Relaxed point defects in NbVSi4 (P2)

Each is one defect in a periodic cell, named by the atoms that it adds and removes. Nearby atoms may have rearranged, and its site needn't be the most stable one. Unless it was free, the lattice is the bulk crystal's, which may come from another functional.

One Nb vacancy (Nb11Si48V12), relaxed in r2SCAN:
71
Lattice="-9.3217 0 -0.0134 4.6359 0 -8.132 0 -12.9048 0" pbc="T T T"
V 2.295 -10.745 -8.127
Nb -2.36 -4.31 -8.141
Si -3.606 -2.039 -7.524
Si -3.507 -8.687 -7.406
Si 1.177 -8.664 -7.415
Si 1.162 -2.129 -7.387
Si -4.713 -10.822 -6.883
Si -2.439 -12.874 -6.797
Si 2.327 -12.891 -6.785
Si -4.642 -4.25 -6.753
Si 0.007 -10.724 -6.725
Si -2.392 -6.527 -6.747
Si 2.276 -6.523 -6.735
Si -0.001 -4.259 -6.741
V -5.841 -8.638 -6.115
V -1.187 -8.629 -6.104
V 3.466 -2.15 -6.095
V -1.199 -2.117 -6.125
Si -2.382 -10.717 -5.497
Si 2.294 -10.728 -5.494
Si -4.645 -6.521 -5.485
Si 0.023 -6.525 -5.474
Si -2.373 -4.263 -5.481
Si 2.29 -4.269 -5.469
Si -4.647 -0.008 -5.517
Si 0.013 -12.892 -5.447
Si -3.548 -8.675 -4.805
Si 1.119 -8.677 -4.782
Si -3.519 -2.144 -4.84
Si 1.142 -2.132 -4.814
Nb -2.343 -12.884 -4.073
Nb 2.318 -12.877 -4.066
V -4.682 -10.782 -4.102
Nb -2.343 -6.483 -4.073
Nb 2.318 -6.479 -4.066
Nb -4.672 -4.32 -4.077
Nb -0.014 -4.32 -4.068
V -0.004 -10.782 -4.043
Si -5.805 -8.677 -3.363
Si -1.138 -8.675 -3.341
Si -5.828 -2.132 -3.331
Si -1.167 -2.144 -3.305
Si -4.699 -12.892 -2.699
Si -6.98 -10.728 -2.651
Si -4.708 -6.525 -2.671
Si -0.041 -6.521 -2.66
Si -6.976 -4.269 -2.677
Si -2.312 -4.263 -2.665
Si -2.304 -10.717 -2.648
Si -0.039 -0.008 -2.629
V -3.499 -8.629 -2.041
V 1.155 -8.638 -2.03
V -8.152 -2.15 -2.05
V -3.487 -2.117 -2.02
Si -7.013 -12.891 -1.36
Si -4.693 -10.724 -1.42
Si -6.962 -6.523 -1.41
Si -2.294 -6.527 -1.399
Si -4.685 -4.259 -1.404
Si -0.044 -4.25 -1.392
Si -2.247 -12.874 -1.348
Si 0.027 -10.822 -1.263
Si -5.848 -2.129 -0.759
Si -5.863 -8.664 -0.73
Si -1.179 -8.687 -0.74
Si -1.08 -2.039 -0.621
Nb -4.661 -12.888 -0.007
V -6.981 -10.745 -0.018
Nb -4.661 -6.48 -0.007
Nb 0 -6.482 0
Nb -2.326 -4.31 -0.005

One V vacancy (Nb12Si48V11), relaxed in r2SCAN:
71
Lattice="-9.3217 0 -0.0134 4.6359 0 -8.132 0 -12.9048 0" pbc="T T T"
Nb -4.684 -12.885 -8.144
Nb -0.027 -12.885 -8.137
Nb -0.003 -6.486 -8.132
Nb 2.304 -4.316 -8.133
Si -3.482 -8.662 -7.434
Si 1.182 -8.688 -7.424
Si -3.523 -2.144 -7.393
Si 1.156 -2.134 -7.383
Si -2.387 -12.895 -6.769
Si 2.281 -12.879 -6.749
Si -4.766 -10.66 -6.739
Si 0.015 -10.73 -6.724
Si 2.378 -6.569 -6.728
Si -2.388 -6.517 -6.743
Si -4.661 -4.271 -6.741
Si 0.013 -4.264 -6.741
V -1.184 -8.632 -6.106
V -1.184 -2.131 -6.106
V 3.477 -2.125 -6.099
Si -4.649 -12.879 -5.462
Si -2.383 -10.73 -5.487
Si 2.398 -10.66 -5.473
Si -4.746 -6.569 -5.483
Si 0.02 -6.517 -5.469
Si -2.381 -4.264 -5.47
Si 2.293 -4.271 -5.471
Si 0.019 -12.895 -5.442
Si -3.55 -8.688 -4.787
Si 1.114 -8.662 -4.777
Si -3.524 -2.134 -4.828
Si 1.155 -2.144 -4.819
Nb -2.341 -12.885 -4.074
Nb 2.316 -12.885 -4.067
V -4.674 -10.783 -4.067
V -0.005 -10.773 -4.067
Nb -2.365 -6.486 -4.08
Nb 2.305 -6.465 -4.05
Nb -4.672 -4.316 -4.078
Nb -0.016 -4.317 -4.07
Si -5.799 -8.668 -3.354
Si -1.152 -8.672 -3.353
Si -5.832 -2.138 -3.329
Si -1.174 -2.141 -3.316
Si -4.699 -12.899 -2.705
Si -0.034 -12.896 -2.696
Si -6.965 -10.721 -2.674
Si -2.309 -10.717 -2.662
Si -4.71 -6.523 -2.681
Si -0.056 -6.534 -2.674
Si -6.971 -4.261 -2.684
Si -2.318 -4.268 -2.68
V -3.502 -8.623 -2.04
V 1.159 -8.636 -2.033
V -3.502 -2.127 -2.04
V 1.159 -2.137 -2.033
Si -6.97 -12.896 -1.383
Si -2.305 -12.899 -1.374
Si -4.695 -10.717 -1.417
Si -0.039 -10.721 -1.405
Si -6.948 -6.534 -1.405
Si -2.294 -6.523 -1.398
Si -4.685 -4.268 -1.4
Si -0.033 -4.261 -1.395
Si -5.829 -2.141 -0.763
Si -1.171 -2.138 -0.75
Si -5.852 -8.672 -0.726
Si -1.205 -8.668 -0.725
V -6.999 -10.773 -0.013
V -2.33 -10.783 -0.012
Nb -9.309 -6.465 -0.029
Nb -6.988 -4.317 -0.01

One Si vacancy (Nb12Si47V12), relaxed in r2SCAN:
71
Lattice="-9.3217 0 -0.0134 4.6359 0 -8.132 0 -12.9048 0" pbc="T T T"
Nb -4.665 -12.883 -8.134
Nb -0.017 -12.881 -8.131
V -2.303 -10.849 -8.13
V 2.325 -10.776 -8.128
Nb -0.018 -6.484 -8.134
Nb -4.69 -6.443 -8.131
Nb -2.338 -4.319 -8.134
Nb 2.333 -4.325 -8.127
Si 1.183 -8.672 -7.433
Si -3.498 -2.143 -7.383
Si 1.165 -2.142 -7.379
Si 2.304 -12.892 -6.752
Si -4.561 -10.585 -6.786
Si -2.416 -6.621 -6.771
Si -2.36 -0.007 -6.751
Si 0.042 -10.725 -6.71
Si 2.273 -6.521 -6.722
Si -4.64 -4.266 -6.734
Si 0.018 -4.274 -6.733
V -1.117 -8.631 -6.071
V 3.434 -8.627 -6.069
V -5.828 -2.128 -6.105
V -1.164 -2.137 -6.097
Si -4.635 -12.841 -5.47
Si -2.366 -10.693 -5.522
Si 2.331 -10.732 -5.477
Si -4.619 -6.568 -5.5
Si 0.018 -6.514 -5.468
Si -2.353 -4.301 -5.481
Si 2.308 -4.272 -5.453
Si 0.03 -12.896 -5.431
Si -3.533 -8.673 -4.9
Si 1.138 -8.674 -4.808
Si -3.5 -2.137 -4.819
Si 1.165 -2.143 -4.808
Nb -6.982 -12.888 -4.074
Nb -2.331 -12.871 -4.064
V -4.645 -10.77 -4.055
V 0.008 -10.766 -4.054
Nb -6.993 -6.49 -4.064
Nb -2.34 -6.488 -4.06
Nb -4.652 -4.333 -4.068
Nb 0.001 -4.32 -4.062
Si -5.778 -8.675 -3.337
Si -1.14 -8.67 -3.34
Si -5.808 -2.143 -3.324
Si -1.16 -2.139 -3.317
Si -4.673 -12.888 -2.688
Si -0.022 -12.888 -2.679
Si -6.943 -10.725 -2.656
Si -4.701 -6.536 -2.655
Si -0.039 -6.524 -2.656
Si -6.956 -4.273 -2.668
Si -2.303 -4.272 -2.664
Si -2.284 -10.712 -2.64
V 1.171 -8.629 -2.123
V -3.482 -8.631 -2.035
V -8.146 -2.132 -2.038
V -3.484 -2.131 -2.034
Si -2.29 -12.889 -1.373
Si -4.704 -10.687 -1.398
Si 0.032 -10.702 -1.372
Si -6.985 -6.552 -1.368
Si -2.269 -6.552 -1.391
Si -4.671 -4.275 -1.4
Si -0.005 -4.269 -1.388
Si -6.954 -0.005 -1.383
Si -5.811 -2.146 -0.751
Si -1.154 -2.14 -0.746
Si -6.006 -8.661 -0.591
Si -1.07 -8.683 -0.62
